Relaxed surfaces of IrNb3B4 (Pmmm)

Miller indices refer to the conventional cell with roughly a = 3.3 Å, b = 3.1 Å, c = 8.6 Å. A slab's termination, or an adsorbate's site, needn't be the most stable one. Unless it was free, the lattice is the bulk crystal's, which may come from another functional.

A (001) slab with Ir beyond the crystal's formula (8 B, 3 Ir and 6 Nb atoms), relaxed in r2SCAN:
17
Lattice="3.0672 0 0 0 3.4165 0 0 0 31.5084" pbc="T T F"
Ir 0 0 7.584
Nb 1.534 1.708 8.935
B 0 0 9.776
B 1.534 0 10.661
Nb 0 1.708 11.556
B 1.534 0 12.477
B 0 0 13.406
Nb 1.534 1.708 14.121
Ir 0 0 15.754
Nb 1.534 1.708 17.387
B 0 0 18.102
B 1.534 0 19.032
Nb 0 1.708 19.952
B 1.534 0 20.847
B 0 0 21.732
Nb 1.534 1.708 22.573
Ir 0 0 23.925

A (001) slab (16 B, 4 Ir and 12 Nb atoms), relaxed in r2SCAN with the first 14 atoms held:
32
Lattice="3.0672 0 0 0 6.833 0 0 0 31.5084" pbc="T T F"
B 1.534 0 12.482
B 1.534 3.416 12.482
B 0 0 13.414
B 0 3.416 13.414
Nb 1.534 1.708 14.135
Nb 1.534 5.125 14.135
Ir 0 0 15.754
Ir 0 3.416 15.754
Nb 1.534 1.708 17.374
Nb 1.534 5.125 17.374
B 0 0 18.095
B 0 3.416 18.095
B 1.534 0 19.026
B 1.534 3.416 19.026
Ir 0 0 7.589
Nb 1.534 1.714 9.011
Nb 1.534 5.119 9.011
B 0 0 9.744
B 0 3.416 9.731
B 1.534 0 10.639
B 1.534 3.416 10.66
Nb 0 1.711 11.572
Nb 0 5.122 11.572
Nb 0 1.706 19.937
Nb 0 5.127 19.937
B 1.534 0 20.848
B 1.534 3.416 20.87
B 0 0 21.777
B 0 3.416 21.764
Nb 1.534 1.703 22.498
Nb 1.534 5.13 22.498
Ir 0 3.416 23.919

A (001) slab with B4Nb3 beyond the crystal's formula (8 B, 1 Ir and 6 Nb atoms), relaxed in r2SCAN:
15
Lattice="3.0672 0 0 0 3.4165 0 0 0 28.2694" pbc="T T F"
Nb 1.534 1.708 7.452
B 0 0 8.109
B 1.534 0 9.02
Nb 0 1.708 9.964
B 1.534 0 10.869
B 0 0 11.795
Nb 1.534 1.708 12.531
Ir 0 0 14.135
Nb 1.534 1.708 15.739
B 0 0 16.475
B 1.534 0 17.4
Nb 0 1.708 18.306
B 1.534 0 19.249
B 0 0 20.16
Nb 1.534 1.708 20.817
